Relaxed structures from a DFT study of an ordered monolayer of the thiol C10H5F17S (R-SH → RS* + ½ H2, R = 1H,1H,2H,2H-perfluorodecyl) on bare Ru(0001)

They can include metastable forms, forms that only their symmetry keeps from distorting, and reference structures, such as a clean host or a free molecule. Many lattices were held, and may come from another functional. Learned potentials proposed many of the starting structures, and made any amorphous part.

A slab (20 C, 34 F, 8 H, 40 Ru and 2 S atoms), relaxed in rev-vdW-DF2 with the first 20 atoms held:
104
Lattice="-8.091 -4.6713 0 1.3485 -7.007 0 0 0 42" pbc="T T F"
Ru -6.742 -10.121 1
Ru -5.394 -7.786 1
Ru -2.697 -7.786 1
Ru -6.743 -5.45 1
Ru -4.045 -5.45 1
Ru -1.348 -5.45 1
Ru -5.394 -3.114 1
Ru -2.697 -3.114 1
Ru 0 -3.114 1
Ru -1.349 -0.779 1
Ru -6.743 -8.564 3.126
Ru -4.046 -8.564 3.126
Ru -5.394 -6.228 3.126
Ru -2.697 -6.228 3.126
Ru 0 -6.228 3.126
Ru -6.743 -3.893 3.126
Ru -4.046 -3.893 3.126
Ru -1.349 -3.893 3.126
Ru -2.697 -1.557 3.126
Ru 0 -1.557 3.126
Ru -6.737 -5.455 5.245
Ru -2.696 -3.112 5.241
Ru -6.734 -10.13 5.281
Ru -5.388 -7.782 5.267
Ru -2.694 -7.783 5.26
Ru -0.004 -7.781 5.26
Ru -4.038 -5.447 5.27
Ru -1.343 -5.446 5.27
Ru -5.392 -3.126 5.292
Ru -0.001 -3.118 5.28
Ru -6.723 -8.61 7.329
Ru -4.072 -8.53 7.33
Ru -2.689 -6.277 7.328
Ru -0.028 -6.191 7.333
Ru 0.016 -1.553 7.343
Ru -5.393 -10.864 7.383
Ru -1.34 -8.503 7.364
Ru -5.355 -6.252 7.38
Ru -4.049 -3.891 7.359
Ru -1.293 -3.919 7.397
S -2.676 -3.046 9.043
S -6.735 -5.702 9.157
H -7.151 -7.762 10.339
H -4.629 -7.41 10.29
H -1.117 -0.99 10.478
H -1.436 -7.416 10.625
C -6.671 -6.828 10.674
C -2.589 -2.57 10.831
C -0.717 -8.151 11.018
C -5.255 -7.108 11.152
F -4.925 -4.735 11.211
H -3.614 -2.68 11.21
H -1.946 -3.323 11.309
H -7.284 -6.348 11.446
F -3.188 -6.055 11.603
C -4.55 -5.929 11.803
H -5.262 -7.951 11.867
F -0.641 -5.529 12.266
F -6.725 -11.117 12.409
C -0.504 -7.911 12.501
C 0.082 -6.509 12.892
F -0.965 -1.845 13
F -1.695 -8.092 13.173
C -4.777 -5.782 13.346
F -2.953 -4.268 13.542
F -5.006 -3.418 13.453
F -6.124 -5.867 13.595
F -4.169 -6.842 13.957
C -4.245 -4.437 13.958
F 0.061 -3.852 14.321
C 0.083 -6.232 14.441
F -6.056 -9.518 14.486
F -1.217 -6.226 14.856
C 0.737 -4.881 14.908
F 0.744 -7.256 15.054
C -4.276 -4.334 15.526
F -3.171 -8.966 15.566
F -2.458 -2.79 15.639
F -5.57 -4.504 15.933
F -3.514 -5.332 16.051
C -3.742 -2.956 16.076
F -5.567 -7.798 16.518
F -7.629 -6.98 16.471
C 0.713 -4.686 16.475
F -0.572 -4.823 16.912
F -6.612 -10.336 17.036
C -6.841 -7.969 16.98
F -2.634 -7.441 17.642
C -3.74 -2.82 17.641
F -1.925 -1.26 17.743
F -5.018 -2.986 18.093
C -1.865 -8.442 18.159
F -2.953 -3.8 18.172
C -6.819 -7.822 18.543
F -5.111 -6.125 18.624
F -7.203 -5.448 18.689
F 0.017 -3.363 19.035
F -5.973 -8.751 19.072
C -6.352 -6.423 19.07
C -1.873 -8.264 19.715
F -1.369 -7.04 19.998
F -3.129 -8.338 20.206
F -2.456 -2.19 20.32
F -6.325 -6.469 20.421

A slab (20 C, 34 F, 8 H, 40 Ru and 2 S atoms), relaxed in rev-vdW-DF2 with the first 20 atoms held:
104
Lattice="1.3485 11.6784 0 -5.394 0 0 0 0 42" pbc="T T F"
Ru -2.697 1.557 1
Ru 0 1.557 1
Ru -4.045 3.893 1
Ru -1.348 3.893 1
Ru -2.697 6.228 1
Ru 0 6.228 1
Ru -4.045 8.564 1
Ru -1.349 8.564 1
Ru -2.697 10.9 1
Ru 0 10.9 1
Ru -4.045 0.779 3.126
Ru -1.349 0.779 3.126
Ru -2.697 3.114 3.126
Ru 0 3.114 3.126
Ru -4.045 5.45 3.126
Ru -1.349 5.45 3.126
Ru -2.697 7.786 3.126
Ru 0 7.786 3.126
Ru -4.045 10.121 3.126
Ru -1.349 10.121 3.126
Ru 0 6.227 5.247
Ru -2.693 10.902 5.249
Ru -2.701 1.561 5.274
Ru 0.006 1.564 5.26
Ru -4.043 3.892 5.254
Ru -1.35 3.891 5.264
Ru -2.693 6.223 5.276
Ru -4.05 8.573 5.282
Ru -1.34 8.566 5.264
Ru 0.002 10.898 5.279
Ru -1.348 0.837 7.316
Ru -2.695 3.123 7.334
Ru 0.002 3.076 7.325
Ru -2.693 7.787 7.305
Ru -4.042 0.843 7.377
Ru -4.014 5.422 7.367
Ru -1.383 5.413 7.37
Ru -0.001 7.829 7.37
Ru -4.07 10.119 7.369
Ru -1.333 10.116 7.365
S 0.005 6.221 9.024
S -2.634 10.973 9.076
H -3.405 1.805 10.495
H -0.916 11.191 10.705
C -2.003 11.33 10.791
C 0.065 6.254 10.871
H -0.218 8.407 10.902
H -3.912 7.901 11.058
H -4.602 5.485 11.173
H -0.94 5.96 11.21
C -3.71 1.061 11.253
C 0.447 7.651 11.35
H -4.793 1.163 11.42
H -2.424 10.557 11.451
F -1.604 1.337 12.312
C -2.972 1.355 12.547
F -2.733 3.724 12.457
F 0.163 10.081 12.72
C 0.327 7.71 12.86
C -3.311 2.731 13.212
F -4.666 2.909 13.171
F -0.977 7.418 13.228
F -4.252 6.757 13.429
F -3.232 0.368 13.477
C 0.7 9.083 13.497
F -3.333 9.217 13.456
C -2.83 2.848 14.704
F -2.041 5.108 14.698
F -1.537 2.415 14.761
F -1.148 9.544 14.893
C 0.181 9.26 14.966
F 1.068 11.472 14.984
F -4.189 4.729 15.173
C -2.913 4.274 15.341
F -3.619 2.033 15.464
F 0.346 8.079 15.627
C 0.882 10.389 15.796
F -3.302 9.923 16.209
F -0.999 11.585 16.638
C -2.58 4.298 16.88
F -3.23 6.604 16.881
F -1.453 3.564 17.107
F -1.071 6.133 17.091
C 0.056 10.832 17.059
F 0.107 1.035 17.432
C -2.331 5.744 17.443
F -3.623 3.732 17.554
F -0.413 9.708 17.678
C 0.875 11.673 18.1
F -3.541 10.889 18.64
F -2.285 1.406 18.807
C -2.468 5.843 19
F -2.651 8.234 19.021
C -1.321 0.568 19.287
F -3.777 5.678 19.344
F -0.673 7.382 19.468
F -1.724 4.85 19.574
C -2.003 7.205 19.612
F 0.151 2.412 19.769
F -0.576 11.209 19.94
C -0.498 1.377 20.347
F -2.298 7.208 20.931
F -4.992 0.589 20.974
F -1.36 1.865 21.267

A slab (20 C, 34 F, 8 H, 40 Ru and 2 S atoms), relaxed in rev-vdW-DF2 with the first 20 atoms held:
104
Lattice="-8.091 -4.6713 0 1.3485 -7.007 0 0 0 42" pbc="T T F"
Ru -6.742 -10.121 1
Ru -5.394 -7.786 1
Ru -2.697 -7.786 1
Ru -6.743 -5.45 1
Ru -4.045 -5.45 1
Ru -1.348 -5.45 1
Ru -5.394 -3.114 1
Ru -2.697 -3.114 1
Ru 0 -3.114 1
Ru -1.349 -0.779 1
Ru -6.743 -8.564 3.126
Ru -4.046 -8.564 3.126
Ru -5.394 -6.228 3.126
Ru -2.697 -6.228 3.126
Ru 0 -6.228 3.126
Ru -6.743 -3.893 3.126
Ru -4.046 -3.893 3.126
Ru -1.349 -3.893 3.126
Ru -2.697 -1.557 3.126
Ru 0 -1.557 3.126
Ru -6.741 -5.449 5.244
Ru -6.737 -10.121 5.27
Ru -4.049 -10.116 5.277
Ru -5.389 -7.787 5.263
Ru -2.699 -7.787 5.268
Ru -4.048 -5.455 5.272
Ru -1.349 -5.446 5.251
Ru -2.687 -3.112 5.272
Ru 0 -3.108 5.285
Ru -1.346 -0.779 5.27
Ru -6.695 -8.585 7.323
Ru -4.042 -8.565 7.341
Ru -4.045 -3.845 7.319
Ru -2.712 -1.598 7.332
Ru -5.39 -10.847 7.377
Ru -5.359 -6.258 7.371
Ru -2.734 -6.255 7.358
Ru 0.004 -6.229 7.358
Ru -1.35 -3.833 7.387
Ru -0.043 -1.556 7.38
S -1.378 -5.452 9.027
S -6.705 -5.427 9.052
H -5.332 -10.761 10.748
H -1.359 -7.726 10.659
F -3.872 -6.916 10.729
C -6.584 -4.844 10.826
C -1.276 -5.552 10.873
H -0.241 -5.262 11.105
H -0.495 -0.957 11.122
H -5.57 -5.094 11.166
H -1.953 -4.779 11.266
C -1.594 -6.949 11.409
F -7.148 -7.738 11.526
C -7.683 -5.418 11.717
C -3.042 -7.101 11.813
F -3.991 -2.462 11.843
F -4.719 -8.782 12.139
H -0.99 -7.151 12.307
C -3.421 -8.5 12.436
C -7.279 -6.695 12.428
H -7.943 -4.678 12.494
F -3.379 -6.12 12.732
F -1.435 -2.55 12.914
F -6.07 -6.519 13.062
C -0.207 -2.47 13.514
F -0.714 -4.815 13.653
F -6.715 -8.889 14.034
C -3.25 -8.6 13.993
F -5.792 -3.686 13.96
C 0.078 -3.857 14.23
F -3.593 -3.73 14.238
F -2.005 -8.131 14.326
F -0.256 -1.475 14.457
F -4.179 -7.807 14.591
C -4.732 -3.058 14.559
C -0.208 -3.866 15.771
F 0.764 -6.055 15.865
F -1.436 -5.891 16.041
F -1.416 -3.276 15.998
F -4.083 -5.375 16.145
C -4.961 -3.13 16.112
F -6.272 -5.108 16.33
F -4.783 -9.509 16.415
F -7.319 -7.819 16.391
C -0.253 -5.312 16.39
C -5.057 -4.593 16.686
F -3.935 -2.468 16.727
F 0.083 -7.701 17.967
C -0.123 -5.324 17.956
F -4.759 -7.069 18.205
C -4.918 -4.669 18.245
F -6.912 -9.757 18.283
F -1.903 -6.842 18.472
F -0.894 -4.322 18.471
C -0.556 -6.679 18.612
F -3.614 -4.458 18.575
F -6.687 -6.203 18.803
F -5.68 -3.698 18.826
C -5.349 -6.044 18.861
C -0.246 -6.805 20.141
F -4.965 -6.076 20.156
F 1.079 -6.757 20.388
F -0.722 -7.994 20.573
F -0.857 -5.813 20.826

A slab (10 C, 17 F, 4 H, 24 Ru and 1 S atoms), relaxed in rev-vdW-DF2 with the first 12 atoms held:
56
Lattice="-1.3485 7.007 0 -5.394 0 0 0 0 42" pbc="T T F"
Ru -5.394 1.557 1
Ru -2.697 1.557 1
Ru -4.045 3.893 1
Ru -1.349 3.893 1
Ru -5.394 6.228 1
Ru -2.697 6.228 1
Ru -4.045 0.779 3.126
Ru -1.349 0.779 3.126
Ru -5.394 3.114 3.126
Ru -2.697 3.114 3.126
Ru -4.045 5.45 3.126
Ru -1.349 5.45 3.126
Ru -1.344 3.888 5.249
Ru -2.693 6.227 5.242
Ru -5.398 1.561 5.273
Ru -2.689 1.562 5.261
Ru -4.048 3.893 5.273
Ru -5.39 6.227 5.278
Ru -4.045 0.824 7.316
Ru -5.397 3.121 7.336
Ru -2.693 3.076 7.325
Ru -1.344 0.837 7.38
Ru -4.072 5.43 7.37
Ru -1.32 5.423 7.364
S -2.647 6.259 9.04
H -5.422 0.344 10.714
H -6.161 4.818 10.731
C -2.109 6.533 10.796
F -3.018 3.561 10.891
H -2.99 6.893 11.345
C -1.463 5.31 11.435
C -2.462 4.276 11.93
F -0.82 2.594 12.244
H -6.269 5.649 12.303
F -3.318 1.445 12.627
F -3.514 4.893 12.592
C -1.803 3.268 12.927
C -2.747 2.215 13.607
F -1.105 0.513 13.932
F -1.212 4.003 13.92
F -3.733 2.88 14.274
F -4.975 6.498 14.47
C -2.023 1.255 14.628
C -2.984 0.267 15.393
F -1.367 2.007 15.554
F -2.631 5.633 15.769
F -3.914 0.995 16.077
F -5.151 4.519 16.232
C -3.601 6.337 16.424
C -4.534 5.311 17.154
F -1.665 0.113 17.376
F -2.89 3.589 17.523
F -5.484 5.992 17.86
C -3.803 4.356 18.159
F -4.732 3.547 18.717
F -3.187 5.051 19.137

A slab (10 C, 17 F, 4 H, 24 Ru and 1 S atoms), relaxed in rev-vdW-DF2 with the first 12 atoms held:
56
Lattice="-1.3485 7.007 0 -5.394 0 0 0 0 42" pbc="T T F"
Ru -5.394 1.557 1
Ru -2.697 1.557 1
Ru -4.045 3.893 1
Ru -1.349 3.893 1
Ru -5.394 6.228 1
Ru -2.697 6.228 1
Ru -4.045 0.779 3.126
Ru -1.349 0.779 3.126
Ru -5.394 3.114 3.126
Ru -2.697 3.114 3.126
Ru -4.045 5.45 3.126
Ru -1.349 5.45 3.126
Ru -5.395 1.555 5.24
Ru -2.699 1.555 5.277
Ru -4.048 3.899 5.263
Ru -1.337 3.897 5.272
Ru -5.39 6.23 5.263
Ru -2.702 6.223 5.259
Ru -2.695 3.161 7.315
Ru -1.348 5.418 7.328
Ru -4.042 5.45 7.336
Ru -4.016 0.752 7.376
Ru -1.376 0.763 7.359
Ru -5.389 3.171 7.377
S -5.445 1.587 9.042
H -2.171 0.448 10.629
H -1.133 2.865 10.707
C -0.573 1.923 10.794
F -1.44 5.915 10.975
C -1.46 0.833 11.385
H -5.054 2.105 11.381
F -3.756 5.034 11.994
C -2.031 6.674 11.964
H -2.047 1.277 12.204
F -5.05 0.129 12.774
C -2.925 5.728 12.835
F -1.213 4.063 13.018
F -3.51 2.78 13.459
F -3.697 6.51 13.655
C -2.159 4.721 13.76
C -3.083 3.64 14.438
F -1.53 5.437 14.732
F -1.331 2.131 14.976
F -4.169 4.259 14.98
F -3.951 0.985 15.348
C -2.377 2.792 15.56
C -3.316 1.752 16.28
F -1.893 3.628 16.52
F -1.629 0.078 16.603
F -4.256 2.452 16.985
F -5.415 5.924 17.131
C -2.573 0.798 17.278
C -4.837 6.768 18.013
F -1.957 1.55 18.235
F -4.452 0.377 18.73
F -4.062 6.047 18.855

A slab (10 C, 17 F, 4 H, 24 Ru and 1 S atoms), relaxed in rev-vdW-DF2 with the first 12 atoms held:
56
Lattice="-1.3485 7.007 0 -5.394 0 0 0 0 42" pbc="T T F"
Ru -5.394 1.557 1
Ru -2.697 1.557 1
Ru -4.045 3.893 1
Ru -1.349 3.893 1
Ru -5.394 6.228 1
Ru -2.697 6.228 1
Ru -4.045 0.779 3.126
Ru -1.349 0.779 3.126
Ru -5.394 3.114 3.126
Ru -2.697 3.114 3.126
Ru -4.045 5.45 3.126
Ru -1.349 5.45 3.126
Ru -4.043 3.889 5.241
Ru -5.397 1.554 5.271
Ru -2.693 1.552 5.254
Ru -1.347 3.89 5.275
Ru -5.385 6.232 5.264
Ru -2.701 6.232 5.272
Ru -4.042 0.739 7.327
Ru -1.351 0.781 7.337
Ru -1.349 5.493 7.315
Ru -5.428 3.091 7.367
Ru -2.664 3.084 7.368
Ru -4.042 5.51 7.38
S -4.024 3.906 9.019
F -4.397 1.073 10.715
C -3.707 4.149 10.824
H -2.298 2.491 10.893
H -2.999 4.991 10.86
H -4.662 4.464 11.263
C -3.102 2.93 11.51
C -4.1 1.827 11.828
F -5.304 2.348 12.284
F -2.457 0.23 12.449
F -6.432 6.091 12.432
H -2.649 3.265 12.457
C -3.569 0.871 12.942
C -5.895 6.787 13.484
F -4.619 4.779 13.686
F -3.195 1.649 14.009
F -0.162 0.392 14.162
C -5.206 5.749 14.452
F -1.958 4.755 14.76
F -4.248 6.37 15.193
F -0.601 2.703 15.269
C -6.21 5.065 15.442
C -5.651 3.74 16.083
F -4.291 3.808 16.149
F -6.504 5.957 16.43
F -1.455 1.153 17.328
C -0.785 3.45 17.527
F -2.119 3.731 17.595
F -4.723 1.554 17.755
C -0.599 1.966 17.985
F -5.51 4.251 18.403
F -0.853 1.879 19.308

A slab (10 C, 17 F, 4 H, 28 Ru and 1 S atoms), relaxed in rev-vdW-DF2 with the first 14 atoms held:
60
Lattice="-5.394 -4.6713 0 1.3485 -7.007 0 0 0 42" pbc="T T F"
Ru -4.045 -10.121 1
Ru -2.697 -7.786 1
Ru 0 -7.786 1
Ru -4.045 -5.45 1
Ru -1.348 -5.45 1
Ru -2.697 -3.114 1
Ru 0 -3.114 1
Ru -4.045 -8.564 3.126
Ru -1.348 -8.564 3.126
Ru -2.697 -6.228 3.126
Ru 0 -6.228 3.126
Ru -4.045 -3.893 3.126
Ru -1.348 -3.893 3.126
Ru 0 -1.557 3.126
Ru -1.347 -5.449 5.248
Ru -4.047 -10.126 5.279
Ru -2.691 -7.777 5.285
Ru 0.003 -7.789 5.261
Ru -4.037 -5.451 5.278
Ru -2.694 -3.114 5.267
Ru -0.001 -3.117 5.269
Ru -4.008 -8.552 7.332
Ru -1.351 -8.616 7.334
Ru -4.075 -3.867 7.332
Ru -0.005 -1.553 7.343
Ru 0.047 -6.27 7.379
Ru -2.749 -6.247 7.39
Ru -1.335 -3.829 7.383
S -1.29 -5.416 9.045
H -4.24 -9.07 9.984
H -4.202 -10.678 10.745
C -0.757 -5.049 10.793
C 0.764 -4.994 10.833
H -1.225 -4.086 11.042
F -2.007 -8.496 11.176
H -1.173 -5.845 11.426
C -4.134 -9.01 12.105
F -4.48 -7.67 12.114
F -3.591 -3.423 12.243
C -2.583 -9.101 12.268
F 0.18 -7.982 12.721
F 0.676 -4.92 13.211
F -2.266 -7.1 13.507
C -1.996 -8.442 13.565
F -1.491 -2.935 13.722
C -1.795 -1.607 13.762
F -4.481 -5.171 14.266
F -2.625 -8.979 14.647
C 0.092 -8.03 15.123
F -0.263 -6.715 15.2
F -4.75 -7.121 15.301
C -5.096 -5.799 15.31
F -2.322 -4.766 15.837
F -1.848 -1.707 16.144
F -3.483 -10.833 16.641
C -4.558 -5.162 16.639
C -3.015 -5.316 16.858
F -2.67 -6.617 16.977
F -5.177 -5.743 17.707
F -2.682 -4.675 18

A slab (10 C, 17 F, 4 H, 28 Ru and 1 S atoms), relaxed in rev-vdW-DF2 with the first 14 atoms held:
60
Lattice="-5.394 -4.6713 0 1.3485 -7.007 0 0 0 42" pbc="T T F"
Ru -4.045 -10.121 1
Ru -2.697 -7.786 1
Ru 0 -7.786 1
Ru -4.045 -5.45 1
Ru -1.348 -5.45 1
Ru -2.697 -3.114 1
Ru 0 -3.114 1
Ru -4.045 -8.564 3.126
Ru -1.348 -8.564 3.126
Ru -2.697 -6.228 3.126
Ru 0 -6.228 3.126
Ru -4.045 -3.893 3.126
Ru -1.348 -3.893 3.126
Ru 0 -1.557 3.126
Ru -4.03 -10.112 5.263
Ru -2.694 -7.783 5.268
Ru 0.002 -7.788 5.266
Ru -1.344 -5.451 5.268
Ru -4.059 -5.444 5.256
Ru -2.694 -3.134 5.256
Ru 0.004 -3.113 5.277
Ru -4.073 -8.567 7.339
Ru -4.038 -3.895 7.321
Ru -1.337 -3.861 7.337
Ru 0.023 -1.584 7.338
Ru -1.344 -8.602 7.384
Ru -2.725 -6.212 7.384
Ru 0.034 -6.206 7.379
S -1.359 -7.011 9.058
F -3.946 -11.191 10.698
C -1.585 -7.128 10.886
H -2.487 -7.747 11.013
H -1.368 -1.634 11.06
H -1.797 -6.108 11.233
C -0.4 -7.762 11.608
C 0.752 -6.8 11.853
F -2.976 -3.994 12.121
F 0.277 -5.593 12.338
F -4.504 -6.223 12.42
H -0.752 -8.111 12.594
C -4.978 -5.027 12.9
C -3.743 -4.124 13.248
F -2.839 -9.892 13.615
F -0.898 -3.473 13.707
F -2.313 -5.882 13.983
F -0.282 -0.597 14.056
C -2.83 -4.687 14.404
C -1.647 -3.738 14.816
F -4.133 -7.838 15.216
F -2.18 -2.568 15.281
F -0.188 -5.507 15.507
F -3.591 -4.899 15.514
C -0.706 -4.319 15.936
C 0.489 -3.382 16.322
F 0 -2.19 16.768
F -3.395 -9.778 17.061
F -1.451 -4.541 17.058
C -3.956 -8.608 17.437
F -2.971 -7.702 17.637
F 0.775 -4.118 18.597

A slab (10 C, 17 F, 4 H, 28 Ru and 1 S atoms), relaxed in rev-vdW-DF2 with the first 14 atoms held:
60
Lattice="-5.394 -4.6713 0 1.3485 -7.007 0 0 0 42" pbc="T T F"
Ru -4.045 -10.121 1
Ru -2.697 -7.786 1
Ru 0 -7.786 1
Ru -4.045 -5.45 1
Ru -1.348 -5.45 1
Ru -2.697 -3.114 1
Ru 0 -3.114 1
Ru -4.045 -8.564 3.126
Ru -1.348 -8.564 3.126
Ru -2.697 -6.228 3.126
Ru 0 -6.228 3.126
Ru -4.045 -3.893 3.126
Ru -1.348 -3.893 3.126
Ru 0 -1.557 3.126
Ru -1.348 -5.448 5.248
Ru -4.046 -10.124 5.275
Ru -2.692 -7.778 5.285
Ru 0.002 -7.788 5.261
Ru -4.039 -5.451 5.275
Ru -2.691 -3.116 5.272
Ru -0.001 -3.117 5.273
Ru -4.008 -8.555 7.334
Ru -1.351 -8.612 7.335
Ru -4.081 -3.865 7.335
Ru -0.004 -1.548 7.343
Ru -2.752 -6.252 7.391
Ru 0.048 -6.27 7.375
Ru -1.335 -3.825 7.39
S -1.312 -5.439 9.026
H -4.214 -9.507 9.994
C -0.743 -5.477 10.792
C 0.575 -4.716 10.918
H -0.636 -6.548 11.017
H 0.401 -3.64 11.067
F -1.745 -9.542 11.355
H -1.55 -5.045 11.402
F -3.654 -11.256 11.799
C -3.991 -9.939 12.056
F -2.878 -7.826 12.194
C -2.654 -9.174 12.317
F -0.265 -7.967 13.132
F 0.68 -5.255 13.237
F -1.137 -3.114 13.385
C -2.045 -9.441 13.734
C -1.878 -2.074 13.875
F -3.532 -3.758 14.031
F -4.638 -6.169 14.493
F -2.75 -8.701 14.638
C -1.458 -1.789 15.361
C 0.088 -1.914 15.61
F -0.52 -7.534 15.674
F 0.371 -3.229 15.83
F -2.498 -5.7 16.189
F -2.093 -2.676 16.181
F -4.919 -4.419 16.549
C -4.801 -5.748 16.831
C -3.31 -5.99 17.23
F -3.097 -7.266 17.616
F -0.189 -1.38 17.911
F -3.003 -5.171 18.261
